Relaxed structures from a DFT study of these cases:
- tricarbonyl(trimethylenemethane)ruthenium adsorbed on a full inhibitor layer of acetic acid (bound by AcOH + OH* → C2H3O2* + H2O; 3.4 per nm²) on amorphous WO3 with 4.1 OH per nm² (a model of tungsten's native oxide)
- the reaction O-H* + Ru(tmm)(CO)3 → O-Ru(CO)3(tmm·H)* (Ru(tmm)(CO)3 = tricarbonyl(trimethylenemethane)ruthenium) at a full inhibitor layer of acetic acid (bound by AcOH + OH* → C2H3O2* + H2O; 3.4 per nm²) on amorphous WO3 with 4.1 OH per nm² (a model of tungsten's native oxide)
- the reaction Ru(tmm)(CO)3 → Ru(tmm)(CO)2* + CO (Ru(tmm)(CO)3 = tricarbonyl(trimethylenemethane)ruthenium) at a full inhibitor layer of acetic acid (bound by AcOH + OH* → C2H3O2* + H2O; 3.4 per nm²) on amorphous WO3 with 4.1 OH per nm² (a model of tungsten's native oxide)
- the reaction [C2H3O2]* + Ru(tmm)(CO)3 → [C2H3O2]Ru(tmm)(CO)2* + CO (Ru(tmm)(CO)3 = tricarbonyl(trimethylenemethane)ruthenium) at a full inhibitor layer of acetic acid (bound by AcOH + OH* → C2H3O2* + H2O; 3.4 per nm²) on amorphous WO3 with 4.1 OH per nm² (a model of tungsten's native oxide)
- tricarbonyl(trimethylenemethane)ruthenium adsorbed on a full inhibitor layer of acetic acid (bound by AcOH + OH* → C2H3O2* + H2O; 3.4 per nm²), less one molecule per cell, on amorphous WO3 with 4.1 OH per nm² (a model of tungsten's native oxide)
- the reaction O-H* + Ru(tmm)(CO)3 → O-Ru(CO)3(tmm·H)* (Ru(tmm)(CO)3 = tricarbonyl(trimethylenemethane)ruthenium) at a full inhibitor layer of acetic acid (bound by AcOH + OH* → C2H3O2* + H2O; 3.4 per nm²), less one molecule per cell, on amorphous WO3 with 4.1 OH per nm² (a model of tungsten's native oxide)
- the reaction Ru(tmm)(CO)3 → Ru(tmm)(CO)2* + CO (Ru(tmm)(CO)3 = tricarbonyl(trimethylenemethane)ruthenium) at a full inhibitor layer of acetic acid (bound by AcOH + OH* → C2H3O2* + H2O; 3.4 per nm²), less one molecule per cell, on amorphous WO3 with 4.1 OH per nm² (a model of tungsten's native oxide)
- the reaction [C2H3O2]* + Ru(tmm)(CO)3 → [C2H3O2]Ru(tmm)(CO)2* + CO (Ru(tmm)(CO)3 = tricarbonyl(trimethylenemethane)ruthenium) at a full inhibitor layer of acetic acid (bound by AcOH + OH* → C2H3O2* + H2O; 3.4 per nm²), less one molecule per cell, on amorphous WO3 with 4.1 OH per nm² (a model of tungsten's native oxide)

They can include metastable forms and reference structures, such as a clean host or a free molecule. Learned potentials proposed many of the starting structures, and made any amorphous part.

A slab (C17H22O83RuW24), relaxed in r2SCAN+rVV10 with the first 41 atoms held:
147
Lattice="13 0 0 -6.5 11.2583 0 0 0 30" pbc="T T F"
O 9.265 6.312 6
O 4.03 7.802 6.834
O 5.083 1.396 6.901
O 6.802 7.093 6.995
W 8.525 6.497 7.505
O 9.619 2.319 7.848
W 5.19 7.299 7.954
O -4.59 11.031 8.09
O 8.461 4.839 8.161
O -3.351 7.589 8.39
W 5.209 1.922 8.495
O -0.436 8.037 8.541
O 4.078 3.421 8.591
O 6.772 2.964 8.651
O 0 2.267 8.779
O 4.562 5.848 8.786
O 1.914 5.646 9.039
W 8.707 3.062 9.056
O 5.324 8.605 9.173
O 6.236 0.538 9.312
O -2.498 9.727 9.434
O 3.776 1.086 9.534
O 7.17 6.813 9.628
W -1.751 8.041 9.59
W 3.143 4.679 9.686
W -3.952 10.958 9.659
O -5.116 9.355 10.006
O -2.032 6.262 10.066
O 8.383 1.628 10.191
O 9.856 3.882 10.182
O 2.038 3.284 10.321
W 0.402 2.379 10.408
O 1.269 0.734 10.642
W 6.707 8.163 10.662
O -0.513 4.042 10.75
W 7.045 0.512 11.014
O 11.819 1.503 11.228
O 2.555 7.682 11.188
O 1.342 10.29 11.179
O 3.686 5.254 11.291
O -0.996 8.367 11.286
O 5.703 9.823 11.317
W -1.935 4.935 11.445
O 5.264 7.304 11.641
O 5.379 0.16 11.745
O -3.486 10.36 11.776
O 9.268 5.765 11.988
O 7.755 7.864 12.194
W 5.115 11.229 12.208
W 3.57 7.034 12.377
O 7.227 1.683 12.507
O -1.004 6.108 12.459
O 3.219 1.653 12.562
O 3.464 10.963 12.685
O 0.593 2.773 12.828
O 10.599 3.739 12.765
W 3.876 0.138 12.941
W -0.713 8.133 13.138
O 1.003 8.636 13.299
W 8.776 6.789 13.37
O 2.3 6.006 13.467
O -2.683 7.682 13.461
O 3.573 8.42 13.6
O -1.335 9.67 13.646
O 6.072 11.234 13.68
O 4.603 5.79 13.997
O 7.25 5.835 14
O 5.286 0.929 14.213
W 6.805 1.87 14.345
O 1.41 11.241 14.344
O 8.64 2.843 14.442
O 2.655 3.398 14.429
O 6.113 3.472 14.374
W 2.357 9.745 14.446
W 0.728 3.171 14.525
O 9.654 5.424 14.546
O -3.71 10.87 14.516
W 10.179 3.686 14.69
O 10.903 1.787 14.807
O -0.881 4.032 14.753
O 8.202 8.149 14.841
O -0.469 7.165 14.878
W 2.987 5.148 15.014
W 6.002 5.491 15.322
O 3.905 10.447 15.365
O 0.425 1.7 15.483
W -4.692 9.766 15.589
W 11.737 0.45 15.705
O 1.228 4.74 15.691
O 1.67 9.031 15.825
O 4.397 4.597 16.071
O 5.909 6.998 16.105
C -0.565 7.293 16.146
H -1.378 9.262 16.109
O 6.657 10.379 16.051
O 7.059 1.632 16.21
O 2.846 6.669 16.18
H 0.422 5.629 16.34
O 10.19 3.791 16.575
O 7.013 4.59 16.664
H 2.205 1.267 16.753
C -1.223 8.431 16.789
O -0.11 6.374 16.895
H 4.008 1.134 17.12
O -3.871 9.563 17.058
C 6.999 0.681 17.184
H -2.181 8.072 17.173
O 11.442 0.885 17.319
H 4.115 8.577 17.277
O 5.99 0.05 17.352
C 3.026 1.471 17.427
O -3.198 5.847 17.368
H 2.469 11.228 17.38
C 2.993 6.765 17.532
C 10.233 4.744 17.564
H -0.641 8.765 17.646
C 8.258 0.557 17.966
C 7.095 4.493 18.024
C 3.442 8.113 17.995
H 8.696 1.538 18.135
H 0.734 2.631 18.124
H 2.561 8.749 18.097
O 2.771 5.823 18.247
C 2.897 2.599 18.292
O 7.853 3.703 18.519
H 5.162 5.232 18.522
H 6.429 6.455 18.49
H -1.037 4.43 18.7
C 1.574 2.845 18.776
C -2.112 4.247 18.803
C 6.207 5.425 18.777
H 8.063 0.04 18.903
H 10.732 3.178 18.926
H 4.941 2.431 18.996
H 3.918 8.012 18.968
O 6.74 10.287 19.144
C 3.935 2.729 19.266
C -5.398 11.025 19.297
H 1.43 3.632 19.506
Ru 2.549 0.988 19.567
H -2.476 4.807 19.66
H 6.362 5.286 19.842
C -2.63 10.878 19.786
O -1.842 10.057 19.904
H 3.843 3.499 20.022
C 2.209 1.305 21.419
O 2.013 1.54 22.522

A slab (C17H22O83RuW24), relaxed in r2SCAN+rVV10 with the first 41 atoms held:
147
Lattice="13 0 0 -6.5 11.2583 0 0 0 30" pbc="T T F"
O 9.265 6.312 6
O 4.03 7.802 6.834
O 5.083 1.396 6.901
O 6.802 7.093 6.995
W 8.525 6.497 7.505
O 9.619 2.319 7.848
W 5.19 7.299 7.954
O -4.59 11.031 8.09
O 8.461 4.839 8.161
O -3.351 7.589 8.39
W 5.209 1.922 8.495
O -0.436 8.037 8.541
O 4.078 3.421 8.591
O 6.772 2.964 8.651
O 0 2.267 8.779
O 4.562 5.848 8.786
O 1.914 5.646 9.039
W 8.707 3.062 9.056
O 5.324 8.605 9.173
O 6.236 0.538 9.312
O -2.498 9.727 9.434
O 3.776 1.086 9.534
O 7.17 6.813 9.628
W -1.751 8.041 9.59
W 3.143 4.679 9.686
W -3.952 10.958 9.659
O -5.116 9.355 10.006
O -2.032 6.262 10.066
O 8.383 1.628 10.191
O 9.856 3.882 10.182
O 2.038 3.284 10.321
W 0.402 2.379 10.408
O 1.269 0.734 10.642
W 6.707 8.163 10.662
O -0.513 4.042 10.75
W 7.045 0.512 11.014
O 11.819 1.503 11.228
O 2.555 7.682 11.188
O 1.342 10.29 11.179
O 3.686 5.254 11.291
O -0.996 8.367 11.286
O 5.708 9.825 11.32
W -1.936 4.936 11.447
O 5.263 7.307 11.643
O 5.378 0.162 11.743
O -3.487 10.365 11.771
O 9.266 5.769 11.994
O 7.757 7.873 12.199
W 5.119 11.229 12.214
W 3.57 7.036 12.379
O 3.217 1.671 12.525
O 7.229 1.695 12.491
O -1.008 6.109 12.459
O 3.467 10.961 12.682
O 10.6 3.746 12.776
W 3.868 0.16 12.928
O 0.575 2.757 12.874
W -0.723 8.142 13.139
O 0.995 8.636 13.297
W 8.774 6.796 13.373
O 2.293 5.996 13.464
O -2.683 7.685 13.466
O 3.559 8.416 13.603
O -1.343 9.68 13.647
O 6.069 11.229 13.69
O 4.596 5.798 13.993
O 7.238 5.869 14.004
O 5.274 0.96 14.19
W 6.797 1.89 14.328
O 6.12 3.497 14.345
O 1.394 11.239 14.319
O 2.648 3.383 14.438
W 2.34 9.748 14.446
O 8.637 2.832 14.453
O -3.746 10.918 14.491
W 0.718 3.152 14.569
O 9.643 5.425 14.552
W 10.173 3.686 14.696
O 10.903 1.786 14.808
O -0.887 4.028 14.79
O -0.468 7.163 14.877
O 8.227 8.175 14.865
W 2.987 5.135 15
W 5.998 5.497 15.328
O 3.889 10.443 15.356
O 0.419 1.684 15.533
W -4.708 9.809 15.577
W 11.713 0.446 15.722
O 1.238 4.731 15.714
O 1.644 9.042 15.826
O 4.406 4.582 16.052
O 5.883 7.001 16.116
C -0.567 7.296 16.143
H -1.394 9.259 16.103
O 6.627 10.364 16.064
O 7.015 1.606 16.193
O 2.853 6.654 16.183
H 0.44 5.645 16.35
O 10.163 3.784 16.576
O 7.039 4.605 16.642
C -1.263 8.419 16.775
O -0.089 6.393 16.899
O -3.87 9.677 17.047
O 5.528 0.184 17.064
C 6.624 0.672 17.112
H -2.237 8.045 17.103
H 3.05 1.076 17.234
O 11.367 0.856 17.331
H 4.072 8.602 17.3
O -3.13 5.821 17.443
C 3.07 6.726 17.522
H 8.595 0.083 17.624
H 3.258 2.874 17.574
C -2.679 4.716 17.57
H -0.732 8.738 17.669
C 2.805 1.929 17.854
C 7.225 4.553 18.003
C 3.41 8.099 18.002
C 7.68 0.404 18.127
H 2.489 8.682 18.066
O 2.989 5.749 18.222
H -0.941 3.838 18.387
H 6.913 6.626 18.351
O 7.866 3.655 18.473
H -5.185 11.048 18.511
H 7.916 1.34 18.638
C 1.585 1.947 18.602
C -1.927 4.167 18.725
H 5.509 5.609 18.673
C 6.596 5.668 18.766
H 0.841 10.908 18.832
H 3.861 8.028 18.988
C 1.142 0.682 19.098
H 10.551 3.282 19.092
H 1.888 3.992 19.275
C 1.469 3.028 19.533
H -1.829 4.917 19.504
H 0.284 0.66 19.76
H 6.877 5.585 19.811
O -1.838 10.17 19.798
C -2.444 11.138 19.883
Ru 3.012 1.477 20.041
H 0.632 3.026 20.222
C 4.46 2.674 20.379
O 5.316 3.414 20.563
C 2.488 1.218 21.86
O 2.135 1.074 22.939

A slab (C17H22O83RuW24), relaxed in r2SCAN+rVV10 with the first 41 atoms held:
147
Lattice="13 0 0 -6.5 11.2583 0 0 0 30" pbc="T T F"
O 9.265 6.312 6
O 4.03 7.802 6.834
O 5.083 1.396 6.901
O 6.802 7.093 6.995
W 8.525 6.497 7.505
O 9.619 2.319 7.848
W 5.19 7.299 7.954
O -4.59 11.031 8.09
O 8.461 4.839 8.161
O -3.351 7.589 8.39
W 5.209 1.922 8.495
O -0.436 8.037 8.541
O 4.078 3.421 8.591
O 6.772 2.964 8.651
O 0 2.267 8.779
O 4.562 5.848 8.786
O 1.914 5.646 9.039
W 8.707 3.062 9.056
O 5.324 8.605 9.173
O 6.236 0.538 9.312
O -2.498 9.727 9.434
O 3.776 1.086 9.534
O 7.17 6.813 9.628
W -1.751 8.041 9.59
W 3.143 4.679 9.686
W -3.952 10.958 9.659
O -5.116 9.355 10.006
O -2.032 6.262 10.066
O 8.383 1.628 10.191
O 9.856 3.882 10.182
O 2.038 3.284 10.321
W 0.402 2.379 10.408
O 1.269 0.734 10.642
W 6.707 8.163 10.662
O -0.513 4.042 10.75
W 7.045 0.512 11.014
O 11.819 1.503 11.228
O 2.555 7.682 11.188
O 1.342 10.29 11.179
O 3.686 5.254 11.291
O -0.996 8.367 11.286
O 5.703 9.824 11.314
W -1.936 4.935 11.444
O 5.264 7.304 11.642
O 5.38 0.158 11.747
O -3.486 10.358 11.776
O 9.267 5.767 11.989
O 7.755 7.866 12.197
W 5.116 11.228 12.208
W 3.57 7.035 12.378
O 7.225 1.689 12.504
O -1.004 6.108 12.457
O 3.222 1.65 12.56
O 3.466 10.962 12.682
O 0.594 2.764 12.82
O 10.596 3.74 12.763
W 3.876 0.135 12.941
W -0.712 8.131 13.137
O 1.004 8.635 13.296
W 8.776 6.791 13.371
O 2.298 6.008 13.467
O -2.682 7.681 13.465
O 3.571 8.42 13.601
O -1.333 9.668 13.648
O 6.073 11.227 13.681
O 4.602 5.79 13.995
O 7.252 5.835 14.004
O 5.287 0.933 14.214
W 6.805 1.872 14.342
O 1.407 11.24 14.333
O 8.64 2.844 14.441
O 2.654 3.399 14.417
O 6.112 3.474 14.378
W 2.352 9.744 14.446
W 0.729 3.165 14.518
O 9.657 5.423 14.549
O -3.712 10.873 14.516
W 10.18 3.685 14.687
O -0.876 4.031 14.744
O 10.905 1.785 14.796
O 8.206 8.152 14.847
O -0.457 7.15 14.87
W 2.983 5.148 15.013
W 5.999 5.492 15.32
O 3.898 10.448 15.366
O 0.427 1.697 15.478
W -4.696 9.771 15.591
W 11.732 0.448 15.702
O 1.232 4.726 15.697
O 1.658 9.035 15.824
O 4.392 4.6 16.071
O 5.908 7.001 16.101
C -0.587 7.263 16.136
H -1.427 9.218 16.096
O 6.651 10.378 16.052
O 7.072 1.622 16.208
O 2.837 6.67 16.176
H 0.417 5.61 16.34
O 10.195 3.783 16.572
O 7.005 4.592 16.668
H 2.213 1.281 16.751
C -1.283 8.381 16.77
O -0.133 6.346 16.888
C 6.955 0.636 17.142
H 4.019 1.162 17.1
H -2.247 7.999 17.117
O -3.878 9.578 17.062
O -0.551 11.243 17.218
O 11.434 0.891 17.313
H 4.156 8.553 17.272
H 8.98 0.108 17.424
C 3.038 1.492 17.417
O -3.221 5.826 17.383
C 2.991 6.771 17.528
C 10.227 4.729 17.568
H -0.737 8.713 17.651
C 8.155 0.514 18.013
C 7.09 4.505 18.027
C 3.454 8.118 17.98
H 2.586 8.776 18.042
H 0.746 2.629 18.13
O 2.764 5.835 18.248
C 2.909 2.62 18.283
H 8.461 1.503 18.354
O 7.836 3.706 18.527
H 5.172 5.28 18.531
H 6.459 6.483 18.48
H -1.031 4.273 18.64
C 1.587 2.854 18.777
C -2.112 4.224 18.8
C 6.221 5.459 18.777
H 1.442 11.111 18.849
H 4.96 2.471 18.972
H 10.622 3.184 18.976
H 3.901 8.026 18.967
C 3.952 2.759 19.249
O 6.773 10.304 19.154
C -5.361 11.039 19.301
H 1.44 3.641 19.506
Ru 2.583 1.008 19.562
H -2.373 4.853 19.645
H 6.381 5.326 19.843
C -2.581 10.91 19.772
O -1.78 10.1 19.883
H 3.861 3.529 20.005
C 2.258 1.324 21.417
O 2.068 1.558 22.521

A slab (C10H16O80W24), relaxed in r2SCAN+rVV10 with the first 41 atoms held:
130
Lattice="13 0 0 -6.5 11.2583 0 0 0 27.5" pbc="T T F"
O 9.265 6.312 6
O 4.03 7.802 6.834
O 5.083 1.396 6.901
O 6.802 7.093 6.995
W 8.525 6.497 7.505
O 9.619 2.319 7.848
W 5.19 7.299 7.954
O -4.59 11.031 8.09
O 8.461 4.839 8.161
O -3.351 7.589 8.39
W 5.209 1.922 8.495
O -0.436 8.037 8.541
O 4.078 3.421 8.591
O 6.772 2.964 8.651
O 0 2.267 8.779
O 4.562 5.848 8.786
O 1.914 5.646 9.039
W 8.707 3.062 9.056
O 5.324 8.605 9.173
O 6.236 0.538 9.312
O -2.498 9.727 9.434
O 3.776 1.086 9.534
O 7.17 6.813 9.628
W -1.751 8.041 9.59
W 3.143 4.679 9.686
W -3.952 10.958 9.659
O -5.116 9.355 10.006
O -2.032 6.262 10.066
O 8.383 1.628 10.191
O 9.856 3.882 10.182
O 2.038 3.284 10.321
W 0.402 2.379 10.407
O 1.269 0.734 10.642
W 6.707 8.163 10.662
O -0.513 4.042 10.75
W 7.045 0.512 11.014
O 11.819 1.503 11.228
O 2.555 7.682 11.188
O 1.342 10.29 11.179
O 3.686 5.254 11.291
O -0.996 8.367 11.286
O 5.705 9.823 11.32
W -1.937 4.935 11.448
O 5.264 7.303 11.641
O 5.38 0.159 11.743
O -3.486 10.365 11.77
O 9.265 5.77 12.002
O 7.752 7.872 12.207
W 5.116 11.229 12.212
W 3.571 7.036 12.378
O 3.223 1.671 12.525
O 7.228 1.691 12.498
O -1.006 6.109 12.457
O 3.465 10.962 12.684
O 10.599 3.743 12.771
W 3.869 0.158 12.929
O 0.576 2.746 12.863
W -0.718 8.141 13.135
O 1 8.639 13.292
W 8.776 6.8 13.381
O 2.303 5.995 13.462
O -2.679 7.684 13.464
O 3.563 8.418 13.601
O -1.34 9.676 13.647
O 6.069 11.231 13.687
O 4.605 5.806 14.015
O 7.249 5.87 14.034
O 5.276 0.951 14.194
W 6.799 1.882 14.334
O 1.396 11.239 14.33
O 8.639 2.833 14.446
O 2.644 3.385 14.429
O 6.121 3.49 14.356
W 2.341 9.744 14.446
O -3.744 10.92 14.491
W 0.717 3.147 14.558
O 9.654 5.425 14.556
W 10.175 3.685 14.697
O 10.908 1.782 14.802
O -0.886 4.024 14.777
O -0.453 7.149 14.861
O 8.25 8.174 14.885
W 2.981 5.135 15.006
W 5.995 5.489 15.342
O 3.886 10.442 15.362
O 0.432 1.684 15.534
W -4.701 9.816 15.588
W 11.717 0.442 15.715
O 1.228 4.727 15.702
O 1.644 9.032 15.822
O 4.39 4.573 16.059
C -0.597 7.267 16.124
H -1.417 9.232 16.086
O 6.623 10.359 16.053
O 7.025 1.615 16.199
O 2.833 6.647 16.186
O 5.896 6.975 16.166
H 0.426 5.628 16.342
O 10.17 3.769 16.575
O 7 4.558 16.67
C -1.342 8.368 16.737
O -0.124 6.369 16.887
H -2.337 7.979 16.965
C 6.804 0.636 17.13
O -3.874 9.71 17.063
O 5.749 0.07 17.183
O 11.386 0.861 17.326
H 8.826 0.079 17.43
O -3.165 5.803 17.439
H 4.098 8.484 17.419
C 2.934 6.694 17.545
C 10.278 4.699 17.582
H -0.888 8.656 17.682
C 7.979 0.433 18.022
C 7.049 4.369 18.019
H 2.463 8.692 18.034
C 3.336 8.038 18.057
O 2.712 5.724 18.22
H 8.274 1.392 18.449
O 7.903 3.671 18.498
H -0.965 3.951 18.473
H 5.001 4.733 18.484
H 6.031 6.151 18.563
C -2.001 4.154 18.76
C 5.989 5.083 18.789
H 1.24 10.971 18.8
H 10.551 3.204 19.05
H 3.688 7.939 19.081
H -2.025 4.868 19.577
H 6.137 4.914 19.851

A slab (C10H16O80W24), relaxed in r2SCAN+rVV10 with the first 41 atoms held:
130
Lattice="13 0 0 -6.5 11.2583 0 0 0 27.5" pbc="T T F"
O 9.265 6.312 6
O 4.03 7.802 6.834
O 5.083 1.396 6.901
O 6.802 7.093 6.995
W 8.525 6.497 7.505
O 9.619 2.319 7.848
W 5.19 7.299 7.954
O -4.59 11.031 8.09
O 8.461 4.839 8.161
O -3.351 7.589 8.39
W 5.209 1.922 8.495
O -0.436 8.037 8.541
O 4.078 3.421 8.591
O 6.772 2.964 8.651
O 0 2.267 8.779
O 4.562 5.848 8.786
O 1.914 5.646 9.039
W 8.707 3.062 9.056
O 5.324 8.605 9.173
O 6.236 0.538 9.312
O -2.498 9.727 9.434
O 3.776 1.086 9.534
O 7.17 6.813 9.628
W -1.751 8.041 9.59
W 3.143 4.679 9.686
W -3.952 10.958 9.659
O -5.116 9.355 10.006
O -2.032 6.262 10.066
O 8.383 1.628 10.191
O 9.856 3.882 10.182
O 2.038 3.284 10.321
W 0.402 2.379 10.407
O 1.269 0.734 10.642
W 6.707 8.163 10.662
O -0.513 4.042 10.75
W 7.045 0.512 11.014
O 11.819 1.503 11.228
O 2.555 7.682 11.188
O 1.342 10.29 11.179
O 3.686 5.254 11.291
O -0.996 8.367 11.286
O 5.698 9.819 11.315
W -1.935 4.939 11.443
O 5.262 7.298 11.637
O 5.381 0.161 11.746
O -3.487 10.365 11.772
O 9.259 5.768 11.994
O 7.74 7.872 12.21
W 5.11 11.227 12.203
W 3.575 7.041 12.375
O 3.227 1.665 12.545
O 7.232 1.691 12.501
O -1.006 6.107 12.451
O 3.458 10.965 12.678
O 0.59 2.709 12.83
O 10.591 3.74 12.765
W 3.872 0.148 12.935
W -0.703 8.145 13.15
O 1.019 8.662 13.272
W 8.786 6.805 13.373
O -2.687 7.705 13.422
O 2.308 6.009 13.483
O 3.578 8.422 13.595
O -1.327 9.681 13.658
O 6.062 11.23 13.677
O 4.61 5.806 14.027
O 7.254 5.868 14.038
O 5.279 0.952 14.201
W 6.799 1.882 14.337
O 1.4 11.251 14.336
O 2.625 3.42 14.424
O 6.121 3.493 14.359
W 2.336 9.748 14.427
O 8.64 2.853 14.46
W 0.713 3.132 14.521
O 9.67 5.438 14.543
O -3.732 10.908 14.5
W 10.182 3.691 14.684
O -0.856 4.04 14.729
O 10.917 1.795 14.8
O -0.471 7.174 14.835
O 8.266 8.165 14.894
W 3.006 5.156 15.015
W 6.021 5.486 15.349
O 3.887 10.448 15.354
O 0.441 1.675 15.501
W -4.695 9.808 15.596
W 11.716 0.437 15.704
O 1.241 4.682 15.764
O 1.652 9.031 15.806
O 6.624 10.357 16.037
O 4.4 4.576 16.066
C -0.603 7.242 16.137
H -1.398 9.234 16.086
O 7.028 1.62 16.201
H 0.566 5.414 16.214
O 2.812 6.643 16.198
O 5.909 6.969 16.176
O 10.223 3.805 16.56
O 7.016 4.549 16.673
C -1.337 8.368 16.736
O -0.152 6.332 16.844
H -2.338 7.998 16.966
C 6.797 0.645 17.137
O -3.885 9.712 17.079
O 5.73 0.105 17.204
O 11.4 0.858 17.318
H 8.807 0.036 17.409
O -3.223 5.824 17.411
H 4.038 8.503 17.437
C -2.718 4.748 17.562
C 2.92 6.686 17.564
H -0.879 8.652 17.681
C 7.979 0.415 18.013
C 7.073 4.355 18.023
H 2.395 8.672 18.042
C 3.284 8.041 18.074
O 2.736 5.706 18.232
H 8.305 1.368 18.432
O 7.926 3.652 18.491
H -0.932 4.089 18.461
H 5.03 4.725 18.502
H 6.065 6.141 18.573
C -1.976 4.245 18.745
C 6.021 5.074 18.799
H 1.232 10.963 18.797
H 10.616 3.279 19.042
H 3.634 7.952 19.099
H -2.034 4.964 19.556
H 6.175 4.903 19.86

A slab (C17H22O83RuW24), relaxed in r2SCAN+rVV10 with the first 41 atoms held:
147
Lattice="13 0 0 -6.5 11.2583 0 0 0 30" pbc="T T F"
O 9.265 6.312 6
O 4.03 7.802 6.834
O 5.083 1.396 6.901
O 6.802 7.093 6.995
W 8.525 6.497 7.505
O 9.619 2.319 7.848
W 5.19 7.299 7.954
O -4.59 11.031 8.09
O 8.461 4.839 8.161
O -3.351 7.589 8.39
W 5.209 1.922 8.495
O -0.436 8.037 8.541
O 4.078 3.421 8.591
O 6.772 2.964 8.651
O 0 2.267 8.779
O 4.562 5.848 8.786
O 1.914 5.646 9.039
W 8.707 3.062 9.056
O 5.324 8.605 9.173
O 6.236 0.538 9.312
O -2.498 9.727 9.434
O 3.776 1.086 9.534
O 7.17 6.813 9.628
W -1.751 8.041 9.59
W 3.143 4.679 9.686
W -3.952 10.958 9.659
O -5.116 9.355 10.006
O -2.032 6.262 10.066
O 8.383 1.628 10.191
O 9.856 3.882 10.182
O 2.038 3.284 10.321
W 0.402 2.379 10.408
O 1.269 0.734 10.642
W 6.707 8.163 10.662
O -0.513 4.042 10.75
W 7.045 0.512 11.014
O 11.819 1.503 11.228
O 2.555 7.682 11.188
O 1.342 10.29 11.179
O 3.686 5.254 11.291
O -0.996 8.367 11.286
O 5.672 9.845 11.251
W -1.902 4.965 11.438
O 5.353 0.258 11.727
O 5.307 7.33 11.682
O -3.485 10.431 11.761
O 9.303 5.707 11.996
O 7.838 7.922 12.184
W 5.15 11.23 12.199
O -0.956 6.113 12.431
W 3.52 7.022 12.433
O 7.286 1.658 12.523
O 0.57 2.647 12.698
O 3.488 11.053 12.702
O 3.166 1.686 12.784
O 10.708 3.742 12.812
W 3.89 0.154 12.955
W -0.694 8.195 13.15
W 8.793 6.813 13.308
O -2.663 7.697 13.346
O 1.01 8.718 13.368
O 3.649 8.562 13.521
O 2.325 6.253 13.636
O -1.343 9.743 13.609
O 6.184 11.145 13.627
O 7.23 5.855 13.787
O 4.556 5.844 14.125
O 5.333 0.955 14.189
O 6.258 3.496 14.32
O 7.964 0.041 14.411
W 6.86 1.85 14.358
W 0.675 3.064 14.383
W 2.483 9.825 14.405
O 8.786 2.746 14.504
O -3.654 10.769 14.508
O 2.242 3.892 14.571
O 9.669 5.373 14.583
O 11.271 1.875 14.659
W 10.263 3.678 14.663
O -0.647 4.184 14.839
O -0.695 7.314 14.869
O 8.341 8.044 14.91
W 6.107 5.509 15.224
O 4.04 10.59 15.292
O 0.698 1.604 15.461
W 3.031 5.486 15.508
W 11.956 0.469 15.633
W -4.559 9.679 15.626
O 1.933 9.1 15.843
O 1.037 6.406 15.884
C 0.08 7.167 15.915
O 6.134 7.017 16.019
O 4.613 4.648 16.117
O 6.785 10.317 16.061
O 6.926 1.719 16.249
O 3.751 1.475 16.344
O 3.519 7.126 16.34
O 7.311 4.694 16.492
O 10.371 3.543 16.574
H -0.713 8.904 16.837
O 2.426 4.696 16.993
C -0.375 7.908 17.122
O -3.67 9.54 17.069
O 11.616 0.922 17.24
C 3.56 2.221 17.177
H 5.221 8.733 17.249
H 9.134 1.204 17.39
H 1.874 10.871 17.386
C 6.993 1.186 17.488
H 8.449 6.832 17.502
H -1.237 7.373 17.53
O -2.51 5.505 17.614
C 3.448 7.593 17.619
C 10.452 4.303 17.687
H -0.045 4.734 17.68
H 3.781 9.669 17.651
C 8.328 0.614 17.823
C 7.591 4.894 17.806
H 0.421 7.962 17.859
C 4.339 8.759 17.881
H 0.334 2.392 18.041
O 6.027 1.175 18.204
C 7.827 6.313 18.227
H 6.877 6.839 18.293
O 2.725 7.095 18.442
O 7.646 3.943 18.543
Ru 3.014 3.4 18.598
H 0.919 5.908 18.578
C 0.281 5.036 18.672
H 8.436 0.533 18.902
C 0.944 2.603 18.91
H -1.613 2.878 18.946
C 10.485 3.49 18.938
H 4.598 8.777 18.937
H 9.634 2.815 18.951
C 4.51 4.549 18.976
H 8.307 6.31 19.201
H -0.595 5.313 19.262
C 0.992 3.94 19.386
O 5.242 5.321 19.382
H 1.057 1.768 19.593
H 10.451 4.143 19.805
C 3.599 2.154 19.851
C 1.914 4.307 20.382
O 3.951 1.381 20.612
H 2.043 5.363 20.585
H 2.159 3.636 21.196
